Relaxed crystal structures

LiCuO2 (C2/m), relaxed in r2SCAN:
{"group": "C2/m", "cell": {"a": 5.724, "b": 2.693, "c": 5.698, "beta": 122.12}, "sites": [["Cu", "2a", 0, 0, 0], ["Li", "2d", 0, 0.5, 0.5], ["O", "4i", 0.3258, 0, 0.7492]]}

Li2CuZrO4 (Cccm), relaxed in r2SCAN:
{"group": "Cccm", "cell": {"a": 9.258, "b": 5.895, "c": 5.861}, "sites": [["Cu", "4a", 0, 0, 0.25], ["Li", "4b", 0, 0.5, 0.25], ["Zr", "4e", 0.25, 0.25, 0], ["Li", "4f", 0.25, 0.75, 0], ["O", "8l", 0.0199, 0.2262, 0], ["O", "8g", 0.2711, 0, 0.25]]}

Li2CuVO4 (Pmn21), relaxed in r2SCAN:
{"group": "Pmn2_1", "cell": {"a": 6.281, "b": 5.403, "c": 5.083}, "sites": [["Li", "4b", 0.2495, 0.3335, 0.987], ["Cu", "2a", 0.5, 0.8245, 0.9936], ["V", "2a", 0, 0.8304, -0.0091], ["O", "4b", 0.2249, 0.6793, 0.875], ["O", "2a", 0, 0.1359, 0.8859], ["O", "2a", 0.5, 0.1814, 0.8295]]}

LiCuO2 (P42/mmc), relaxed in r2SCAN:
{"group": "P4_2/mmc", "cell": {"a": 2.839, "c": 9.681}, "sites": [["Cu", "2a", 0, 0, 0], ["Li", "2f", 0.5, 0.5, 0.25], ["O", "4i", 0, 0.5, 0.3785]]}

Li2CuAuO4 (P42/mnm), relaxed in r2SCAN:
{"group": "P4_2/mnm", "cell": {"a": 4.205, "c": 9.653}, "sites": [["Cu", "2a", 0, 0, 0], ["Au", "2b", 0, 0, 0.5], ["Li", "4d", 0, 0.5, 0.25], ["O", "8j", 0.2295, 0.2295, 0.1272]]}

Li2CuAuO4 (Fmmm), relaxed in r2SCAN:
{"group": "Fmmm", "cell": {"a": 5.782, "b": 6.083, "c": 10.282}, "sites": [["Cu", "4a", 0, 0, 0], ["Au", "4b", 0, 0, 0.5], ["Li", "8f", 0.25, 0.25, 0.25], ["O", "16n", 0.2284, 0, 0.1225]]}

Li2CuAuO4 (P-1), relaxed in r2SCAN:
{"group": "P-1", "cell": {"a": 4.526, "b": 3.685, "c": 5.155, "alpha": 86.88, "beta": 96.74, "gamma": 91.98}, "sites": [["Cu", "1a", 0, 0, 0], ["Au", "1g", 0, 0.5, 0.5], ["Li", "1f", 0.5, 0, 0.5], ["Li", "1e", 0.5, 0.5, 0], ["O", "2i", 0.2222, 0.2845, 0.2374], ["O", "2i", 0.2451, 0.183, 0.7623]]}

Li2CuAuO4 (Cmme), relaxed in r2SCAN:
{"group": "Cmme", "cell": {"a": 5.935, "b": 9.966, "c": 5.785}, "sites": [["Li", "8l", 0.25, 0, 0.2302], ["Cu", "4g", 0, 0.25, 0.1019], ["Au", "4g", 0, 0.25, 0.6013], ["O", "8m", 0, 0.1226, 0.3313], ["O", "8m", 0, 0.1235, 0.873]]}

Li2AgCuO4 (P2/c), no spin, relaxed in r2SCAN:
{"group": "P2/c", "cell": {"a": 5.8, "b": 5.694, "c": 5.774, "beta": 121.55}, "sites": [["Cu", "2e", 0, 0.1179, 0.25], ["Ag", "2e", 0, 0.6179, 0.25], ["Li", "2f", 0.5, 0.3254, 0.25], ["Li", "2f", 0.5, 0.8594, 0.25], ["O", "4g", 0.2589, 0.3484, 0.4119], ["O", "4g", 0.2568, 0.8875, 0.4157]]}
